Relaxed surfaces of AlIrNb6 (Pm-3)

Miller indices refer to the conventional cell with roughly a = 5.2 Å. A slab's termination, or an adsorbate's site, needn't be the most stable one. Unless it was free, the lattice is the bulk crystal's, which may come from another functional.

A (100) slab (3 Al, 3 Ir and 18 Nb atoms), relaxed in r2SCAN with the first 8 atoms held:
24
Lattice="5.1602 0 0 0 5.1602 0 0 0 28.9518" pbc="T T F"
Al 0 0 12.55
Nb 2.58 1.309 12.55
Nb 2.58 3.851 12.55
Nb 0 2.58 13.859
Nb 1.309 0 15.13
Nb 3.851 0 15.13
Ir 2.58 2.58 15.13
Nb 0 2.58 16.402
Al 0 0 7.406
Nb 2.58 1.308 7.577
Nb 2.58 3.852 7.577
Nb 0 2.58 8.548
Nb 1.305 0 9.986
Nb 3.855 0 9.986
Ir 2.58 2.58 10.017
Nb 0 2.58 11.213
Al 0 0 17.707
Nb 2.58 1.299 17.72
Nb 2.58 3.861 17.72
Nb 0 2.58 19.023
Nb 1.273 0 20.222
Nb 3.887 0 20.222
Ir 2.58 2.58 20.356
Nb 0 2.58 21.466

A (100) slab (3 Al, 3 Ir and 18 Nb atoms), relaxed in r2SCAN with the first 8 atoms held:
24
Lattice="5.1602 0 0 0 5.1602 0 0 0 28.9893" pbc="T T F"
Nb 1.309 0 12.55
Nb 3.851 0 12.55
Ir 2.58 2.58 12.55
Nb 0 2.58 13.822
Al 0 0 15.13
Nb 2.58 1.309 15.13
Nb 2.58 3.851 15.13
Nb 0 2.58 16.439
Nb 1.321 0 7.522
Nb 3.839 0 7.522
Ir 2.58 2.58 7.593
Nb 0 2.58 8.519
Al 0 0 9.977
Nb 2.58 1.292 10.012
Nb 2.58 3.868 10.012
Nb 0 2.58 11.267
Nb 1.314 0 17.717
Nb 3.846 0 17.717
Ir 2.58 2.58 17.696
Nb 0 2.58 19.029
Nb 2.58 1.325 20.211
Nb 2.58 3.836 20.211
Al 0 0 20.346
Nb 0 2.58 21.483

A (111) slab (8 Al, 8 Ir and 48 Nb atoms), relaxed in r2SCAN:
64
Lattice="7.2976 0 0 0 12.6399 0 0 0 26.697" pbc="T T F"
Al 0.005 12.62 7.532
Nb 2.887 0.237 8.285
Nb 5.599 2.304 8.26
Nb 2.412 3.574 8.325
Nb 6.658 6.767 8.29
Nb 1.799 8.768 8.315
Nb 6.164 9.941 8.262
Ir 7.242 4.248 8.976
Ir 3.686 10.493 9.022
Nb 5.473 0.058 9.632
Nb 0.972 1.553 9.598
Nb 4.489 4.693 9.599
Nb 1.807 6.427 9.606
Nb 4.643 7.851 9.634
Nb 0.847 11.024 9.647
Al 3.653 2.096 10.343
Al 7.288 8.437 10.398
Nb 6.385 2.607 11.101
Nb 1.876 4.231 11.079
Nb 6.352 5.819 11.087
Nb 2.715 8.895 11.093
Nb 5.5 10.543 11.119
Nb 2.704 12.139 11.118
Ir 3.655 6.314 11.841
Ir 7.29 0.007 11.864
Nb 4.578 0.551 12.608
Nb 1.83 2.067 12.602
Nb 4.539 3.683 12.584
Nb 0.938 6.871 12.609
Nb 5.483 8.405 12.618
Nb 0.871 10.021 12.635
Al 0.003 4.218 13.338
Al 3.646 10.529 13.359
Nb 1.819 0.04 14.095
Nb 6.368 1.556 14.089
Nb 2.778 4.725 14.062
Nb 5.463 6.342 14.079
Nb 2.71 7.876 14.088
Nb 6.408 11.064 14.113
Ir 3.657 2.1 14.833
Ir 7.292 8.433 14.856
Nb 0.945 2.607 15.579
Nb 5.447 4.204 15.578
Nb 0.934 5.851 15.604
Nb 4.594 8.927 15.61
Nb 1.772 10.515 15.618
Nb 4.561 12.139 15.596
Al 3.659 6.31 16.299
Al 7.294 0.011 16.354
Nb 2.802 3.722 17.05
Nb 2.677 0.554 17.099
Nb 5.473 2.048 17.065
Nb 6.303 6.896 17.063
Nb 1.841 8.32 17.091
Nb 6.457 10.054 17.098
Ir 7.261 4.253 17.675
Ir 3.705 10.498 17.721
Nb 0.762 1.87 18.412
Nb 4.782 4.806 18.435
Nb 1.85 5.979 18.382
Nb 4.289 7.98 18.407
Nb 1.237 11.172 18.372
Nb 5.347 12.443 18.437
Al 3.644 2.126 19.165

A (201) slab (10 Al, 10 Ir and 60 Nb atoms), relaxed in r2SCAN:
80
Lattice="5.1602 0 0 0 23.0772 0 0 0 26.3186" pbc="T T F"
Ir 2.58 1.219 7.761
Nb 2.58 7.92 8.181
Nb 2.58 19.444 8.158
Nb 0 0.718 8.494
Al 0 9.217 8.49
Nb 0 17.915 8.547
Al 0 20.739 8.48
Nb 0 6.376 8.582
Nb 0 12.312 8.6
Nb 1.267 3.511 8.733
Nb 3.893 3.511 8.733
Nb 1.259 15.047 8.73
Nb 3.902 15.047 8.73
Nb 2.58 21.857 9.148
Nb 2.58 10.296 9.181
Ir 2.58 17.297 9.633
Ir 2.58 5.77 9.664
Nb 2.58 12.715 10.193
Nb 2.58 1.107 10.318
Nb 0 5.205 10.847
Nb 1.292 8.077 10.842
Nb 3.869 8.077 10.842
Nb 0 11.001 10.776
Nb 0 16.746 10.841
Nb 1.291 19.611 10.824
Nb 3.869 19.611 10.824
Nb 0 22.521 10.781
Al 0 2.307 10.923
Al 0 13.868 10.91
Nb 2.58 3.48 11.5
Nb 2.58 15.042 11.496
Ir 2.58 10.407 11.958
Ir 2.58 21.91 11.975
Nb 2.58 5.78 12.571
Nb 2.58 17.324 12.559
Nb 0 9.788 13.046
Nb 1.315 12.692 13.136
Nb 3.845 12.692 13.136
Nb 0 21.335 13.053
Nb 1.315 1.154 13.182
Nb 3.845 1.154 13.182
Al 0 6.923 13.159
Al 0 18.462 13.159
Nb 0 4.058 13.272
Nb 0 15.588 13.265
Nb 2.58 8.066 13.748
Nb 2.58 19.6 13.76
Ir 2.58 15.013 14.344
Ir 2.58 3.439 14.36
Nb 2.58 10.366 14.819
Nb 2.58 21.882 14.822
Al 0 11.539 15.396
Al 0 23.055 15.409
Nb 0 2.845 15.542
Nb 1.292 5.769 15.476
Nb 3.869 5.769 15.476
Nb 0 8.641 15.472
Nb 0 14.402 15.538
Nb 1.291 17.312 15.495
Nb 3.869 17.312 15.495
Nb 0 20.177 15.478
Nb 2.58 12.739 16.001
Nb 2.58 1.132 16.126
Ir 2.58 8.076 16.654
Ir 2.58 19.627 16.685
Nb 2.58 3.551 17.137
Nb 2.58 15.067 17.171
Nb 1.267 10.335 17.586
Nb 3.893 10.335 17.586
Nb 1.259 21.877 17.588
Nb 3.902 21.877 17.588
Nb 0 1.534 17.719
Nb 0 7.47 17.736
Al 0 4.63 17.828
Nb 0 13.128 17.824
Al 0 16.185 17.838
Nb 0 19.008 17.771
Nb 2.58 5.927 18.138
Nb 2.58 17.48 18.16
Ir 2.58 12.627 18.558

A (211) slab (5 Al, 5 Ir and 30 Nb atoms), relaxed in r2SCAN:
40
Lattice="7.2976 0 0 0 8.9378 0 0 0 24.2752" pbc="T T F"
Nb 4.845 8.285 7.617
Nb 2.669 3.882 7.731
Nb 1.806 0.523 7.949
Al 7.272 2.888 7.933
Nb 5.52 5.158 7.944
Ir 0.01 7.411 8.122
Nb 4.467 2.298 8.505
Nb 2.855 6.78 8.494
Nb 0.919 5.249 9.415
Nb 6.34 0.756 9.56
Nb 1.805 2.18 9.974
Nb 5.4 6.679 10.016
Al 3.645 0.01 10.054
Ir 3.657 4.482 10.081
Nb 6.371 3.719 10.533
Nb 0.926 8.234 10.581
Nb 4.564 2.256 11.568
Nb 2.749 6.694 11.601
Ir 0 1.49 12.138
Nb 1.798 3.707 12.078
Al 0 5.959 12.138
Nb 5.499 8.21 12.198
Nb 2.734 0.724 12.708
Nb 4.549 5.223 12.674
Nb 6.371 3.683 13.694
Nb 0.926 8.198 13.742
Al 3.653 2.969 14.221
Ir 3.641 7.435 14.194
Nb 5.493 0.799 14.302
Nb 1.898 5.238 14.26
Nb 0.958 2.223 14.715
Nb 6.379 6.668 14.86
Nb 2.831 0.682 15.77
Nb 4.442 5.137 15.782
Ir 7.288 4.506 16.153
Al 0.025 0.091 16.342
Nb 5.491 2.456 16.327
Nb 1.778 6.759 16.331
Nb 4.629 8.035 16.544
Nb 2.452 3.632 16.658

A (110) slab (6 Al, 6 Ir and 36 Nb atoms), relaxed in r2SCAN:
48
Lattice="5.1602 0 0 0 14.5953 0 0 0 25.7265" pbc="T T F"
Nb 1.294 12.78 7.679
Nb 3.867 12.78 7.679
Nb 0 0.867 8.301
Nb 2.58 2.454 8.413
Nb 0 8.344 8.444
Nb 2.58 9.935 8.437
Al 0 3.596 9.097
Ir 2.58 14.588 9.198
Ir 2.58 7.446 9.345
Al 0 10.919 9.324
Nb 2.58 4.53 10.05
Nb 0 6.476 10.027
Nb 2.58 11.803 10.217
Nb 0 13.677 10.169
Nb 1.292 1.824 11.007
Nb 3.868 1.824 11.007
Nb 1.295 9.155 11.138
Nb 3.865 9.155 11.138
Nb 0 4.585 11.82
Nb 2.58 6.353 11.89
Nb 2.58 13.668 11.956
Nb 0 11.82 12.062
Ir 2.58 3.649 12.759
Al 0 0 12.863
Al 0 7.298 12.863
Ir 2.58 10.946 12.967
Nb 0 2.776 13.664
Nb 2.58 0.927 13.771
Nb 2.58 8.242 13.837
Nb 0 10.011 13.907
Nb 1.295 5.44 14.589
Nb 3.865 5.44 14.589
Nb 1.292 12.771 14.72
Nb 3.868 12.771 14.72
Nb 2.58 2.793 15.509
Nb 0 0.918 15.558
Nb 0 8.119 15.699
Nb 2.58 10.066 15.677
Al 0 3.676 16.402
Ir 2.58 7.149 16.382
Ir 2.58 0.007 16.528
Al 0 10.999 16.629
Nb 2.58 4.66 17.289
Nb 0 6.251 17.283
Nb 2.58 12.142 17.314
Nb 0 13.728 17.425
Nb 1.294 1.816 18.048
Nb 3.867 1.816 18.048

A (210) slab (10 Al, 10 Ir and 60 Nb atoms), relaxed in r2SCAN:
80
Lattice="5.1602 0 0 0 23.0772 0 0 0 26.3186" pbc="T T F"
Al 0 23.028 7.535
Nb 0 4.636 8.095
Nb 0 16.167 8.094
Nb 2.58 0.66 8.485
Nb 2.58 12.181 8.549
Nb 2.58 6.186 8.572
Ir 2.58 14.921 8.633
Nb 2.58 17.673 8.605
Ir 2.58 3.467 8.681
Nb 1.374 9.298 8.738
Nb 3.786 9.298 8.738
Nb 1.317 20.843 8.71
Nb 3.843 20.843 8.71
Nb 0 2.364 9.088
Nb 0 13.947 9.148
Al 0 6.922 9.662
Al 0 18.439 9.673
Nb 0 11.579 10.158
Nb 0 0.051 10.312
Nb 2.58 1.683 10.839
Nb 2.58 7.444 10.825
Nb 2.58 18.988 10.831
Nb 1.296 4.651 10.86
Nb 3.864 4.651 10.86
Ir 2.58 10.405 10.908
Nb 2.58 13.197 10.854
Nb 1.297 16.166 10.876
Nb 3.863 16.166 10.876
Ir 2.58 21.948 10.888
Nb 0 9.263 11.403
Nb 0 20.783 11.417
Al 0 2.339 12.004
Al 0 13.845 11.99
Nb 0 6.903 12.576
Nb 0 18.44 12.593
Nb 2.58 8.635 13.142
Nb 2.58 20.175 13.133
Nb 1.3 0.006 13.162
Nb 3.86 0.006 13.162
Nb 2.58 2.904 13.177
Ir 2.58 5.769 13.159
Nb 1.3 11.532 13.157
Nb 3.86 11.532 13.157
Nb 2.58 14.441 13.186
Ir 2.58 17.308 13.159
Nb 0 4.635 13.743
Nb 0 16.175 13.726
Al 0 9.2 14.314
Al 0 20.771 14.329
Nb 0 2.276 14.916
Nb 0 13.833 14.901
Ir 2.58 1.134 15.411
Ir 2.58 12.668 15.431
Nb 1.297 18.45 15.443
Nb 3.863 18.45 15.443
Nb 2.58 4.095 15.493
Nb 1.296 6.888 15.459
Nb 3.864 6.888 15.459
Nb 2.58 9.856 15.479
Nb 2.58 15.627 15.488
Nb 2.58 21.419 15.464
Nb 0 11.488 16.007
Nb 0 23.036 16.161
Al 0 16.177 16.646
Al 0 4.617 16.657
Nb 0 9.174 17.231
Nb 0 20.669 17.171
Nb 1.374 2.241 17.581
Nb 3.786 2.241 17.581
Ir 2.58 8.071 17.638
Nb 1.317 13.773 17.609
Nb 3.843 13.773 17.609
Nb 2.58 5.352 17.746
Nb 2.58 16.942 17.714
Ir 2.58 19.695 17.686
Nb 2.58 10.878 17.834
Nb 2.58 22.435 17.769
Nb 0 6.903 18.223
Nb 0 18.449 18.225
Al 0 11.587 18.783

A (321) slab (8 Al, 8 Ir and 48 Nb atoms), relaxed in r2SCAN:
64
Lattice="8.9378 0 0 2.9793 11.1473 0 0 0 25.1535" pbc="T T F"
Nb 3.319 8.849 7.618
Nb 5.506 5.902 7.804
Al 5.884 10.387 7.829
Nb 8.337 1.646 7.89
Nb 9.647 7.372 7.925
Ir 10.23 10.378 7.969
Nb 5.177 0.981 8.093
Nb 3.802 3.793 8.214
Nb 9.633 4.513 8.747
Nb 2.362 1.868 8.862
Nb 6.773 3.473 9.066
Al 2.984 6.358 9.102
Nb 8.191 9.129 9.111
Ir 7.537 6.357 9.169
Nb 5.154 8.196 9.417
Nb 3.733 10.994 9.542
Nb 6.671 0.684 10.185
Nb 11.187 8.929 10.217
Ir 4.497 2.4 10.521
Al 8.963 2.404 10.502
Nb 5.211 5.142 10.461
Nb 6.73 10.733 10.518
Nb 2.231 4.2 10.846
Nb 9.697 6.921 10.871
Nb 8.197 4.955 11.506
Nb 6.686 7.768 11.503
Nb 2.253 1.183 11.86
Nb 3.707 6.797 11.894
Al 8.93 9.543 11.903
Ir 4.485 9.552 11.887
Nb 6.714 2.962 12.229
Nb 8.211 0.185 12.267
Nb 5.203 1.019 12.925
Nb 3.706 3.796 12.887
Nb 9.664 2.798 13.294
Al 5.966 5.586 13.251
Ir 10.411 5.576 13.266
Nb 2.252 8.331 13.259
Nb 6.699 10.174 13.648
Nb 8.21 7.36 13.651
Nb 5.199 8.207 14.283
Nb 3.727 10.928 14.308
Ir 7.42 1.581 14.633
Nb 8.166 4.395 14.636
Al 2.954 1.577 14.652
Nb 9.685 9.986 14.693
Nb 3.71 6.199 14.937
Nb 5.246 3.298 14.969
Nb 2.225 4.134 15.611
Nb 9.742 6.932 15.736
Nb 6.706 6 16.042
Ir 7.359 8.772 15.985
Nb 5.144 0.508 16.088
Al 2.975 8.771 16.051
Nb 0.617 2.113 16.292
Nb 5.263 10.616 16.406
Nb 8.115 0.188 16.94
Nb 6.74 3 17.06
Ir 4.666 4.75 17.185
Nb 5.249 7.756 17.228
Nb 3.58 2.335 17.264
Al 9.012 4.741 17.324
Nb 9.391 9.226 17.35
Nb 2.64 6.28 17.535

A (312) slab (8 Al, 8 Ir and 48 Nb atoms), relaxed in r2SCAN with the first 24 atoms held:
64
Lattice="8.9378 0 0 -2.9793 11.1473 0 0 0 25.4933" pbc="T T F"
Nb 3.713 2.204 11.198
Nb -0.734 10.553 11.208
Nb 8.204 0.41 11.527
Nb 6.692 5.96 11.547
Ir 1.49 8.759 11.537
Al 5.959 8.759 11.537
Nb 2.245 4.166 11.877
Nb 3.713 6.964 11.867
Nb -0.734 3.387 12.587
Nb 0.734 6.185 12.577
Ir 1.49 1.592 12.917
Al 5.959 1.592 12.917
Nb 5.225 4.391 12.907
Nb 3.713 9.941 12.927
Nb 0.734 10.945 13.246
Nb -0.734 8.147 13.256
Nb 5.225 7.368 13.966
Nb -2.245 10.167 13.956
Nb 3.713 2.775 14.306
Ir -1.49 5.574 14.296
Al 2.979 5.574 14.296
Nb 2.245 8.372 14.286
Nb 8.204 0.981 14.635
Nb 0.734 3.779 14.625
Al 2.906 7.963 7.481
Nb 3.832 5.305 7.658
Nb 2.486 10.892 7.664
Nb 0.592 6.159 7.793
Ir -1.423 7.951 7.761
Nb -0.706 3.152 7.987
Nb 5.102 2.59 8.438
Nb 6.751 5.247 8.559
Al 2.99 0.788 8.76
Nb 2.295 3.715 8.796
Nb 0.804 9.21 8.807
Ir 7.431 0.802 8.901
Nb 5.236 7.284 9.112
Nb -2.377 10.164 9.053
Nb 2.175 6.588 9.822
Nb 3.739 9.342 9.836
Nb 0.774 2.018 10.139
Al 0.011 4.778 10.184
Ir 4.452 4.777 10.216
Nb -0.687 7.591 10.182
Nb 5.193 0.182 10.532
Nb 6.676 3.026 10.473
Nb 5.216 0.133 15.352
Nb 6.692 2.969 15.384
Nb 2.221 1.147 15.591
Al -0.018 9.568 15.568
Ir 4.495 9.56 15.75
Nb 0.753 6.811 15.789
Nb 5.147 5.008 15.954
Nb 6.807 7.772 16.061
Nb 3.728 7.036 16.573
Nb 2.377 4.16 16.675
Nb -0.888 4.958 16.761
Ir 4.5 2.379 16.875
Nb -2.334 10.541 16.94
Al 0.115 2.306 17.048
Nb 2.169 9.144 17.249
Nb 6.694 0.8 17.302
Nb 3.483 0.023 17.736
Nb -0.408 8.373 17.918

A (221) slab (12 Al, 12 Ir and 72 Nb atoms), relaxed in r2SCAN:
96
Lattice="11.5386 0 0 -4.6154 13.8463 0 0 0 25.1254" pbc="T T F"
Nb 7.994 5.908 7.617
Nb 5.569 12.812 7.63
Ir -1.147 7.084 7.727
Nb 7.844 0.604 8.14
Nb 5.461 7.578 8.157
Al 2.394 4.636 8.289
Al 0.074 11.558 8.301
Nb 5.425 4.432 8.384
Nb -0.393 4.584 8.354
Nb 3.118 11.388 8.388
Nb -2.733 11.261 8.53
Nb 10.3 1.502 8.829
Nb 7.946 8.362 8.806
Nb 1.231 7.245 9.015
Nb 3.693 0.392 9.119
Nb 5.751 10.711 9.149
Nb 8.104 3.778 9.171
Ir 5.832 1.957 9.261
Ir 3.429 8.84 9.271
Nb 1.095 2.346 9.521
Nb -1.174 9.163 9.461
Nb -4.118 13.097 9.83
Nb -1.763 6.052 10.02
Nb 4.081 6.087 10.001
Nb 1.765 13.028 10.001
Al 6.896 6.134 10.106
Al 4.58 13.086 10.11
Nb 3.458 3.072 10.411
Nb 1.16 9.991 10.403
Nb -1.139 12.183 10.732
Nb 8.117 1.736 10.849
Ir -1.142 3.449 10.834
Nb 1.167 5.245 10.783
Nb 5.813 8.626 10.817
Ir 8.063 10.411 10.842
Nb 5.763 3.854 11.32
Nb 3.453 10.793 11.293
Al 2.309 0.777 11.635
Nb 5.197 0.727 11.726
Nb 10.951 0.777 11.717
Al 0.008 7.692 11.673
Nb 2.904 7.656 11.708
Nb 8.656 7.714 11.709
Nb 5.781 11.549 12.143
Nb 8.078 4.615 12.222
Nb -1.149 10.218 12.436
Nb 1.161 3.295 12.471
Ir 3.467 5.007 12.564
Ir 1.148 11.916 12.562
Nb 5.765 6.705 12.689
Nb 3.454 13.628 12.654
Nb -3.463 12.309 12.904
Nb -1.166 5.374 12.983
Nb 4.034 2.35 13.4
Nb 9.818 2.3 13.408
Nb 7.498 9.209 13.417
Nb 1.712 9.267 13.417
Al 6.921 2.3 13.491
Al 4.608 9.231 13.452
Nb 1.163 6.131 13.832
Nb -1.148 13.069 13.805
Nb 1.114 1.341 14.276
Ir 8.091 6.512 14.283
Nb -1.197 8.297 14.309
Nb 3.448 11.679 14.343
Ir 5.758 13.474 14.291
Nb 5.755 4.74 14.393
Nb 5.773 0.005 14.714
Nb 3.455 6.932 14.722
Al 0.035 3.837 15.015
Al -2.28 10.789 15.019
Nb 2.851 3.895 15.124
Nb 0.535 10.837 15.124
Nb 6.378 10.871 15.106
Nb 8.734 3.826 15.296
Nb 8.135 0.731 15.605
Nb 5.789 7.76 15.665
Ir 3.399 1.12 15.865
Ir 1.187 8.084 15.854
Nb 5.538 2.685 16.006
Nb -1.136 6.212 15.976
Nb -3.489 13.145 15.954
Nb 3.385 9.679 16.11
Nb 10.47 1.575 16.296
Nb 8.208 8.561 16.319
Nb 7.348 5.662 16.596
Nb 1.498 5.536 16.737
Nb -0.81 12.491 16.741
Al 4.542 5.365 16.824
Al 2.221 12.287 16.836
Nb 5.009 12.339 16.772
Nb 1.387 2.473 16.986
Nb -0.845 9.345 16.968
Ir 5.762 9.839 17.398
Nb -0.954 4.111 17.495
Nb -3.378 11.016 17.508
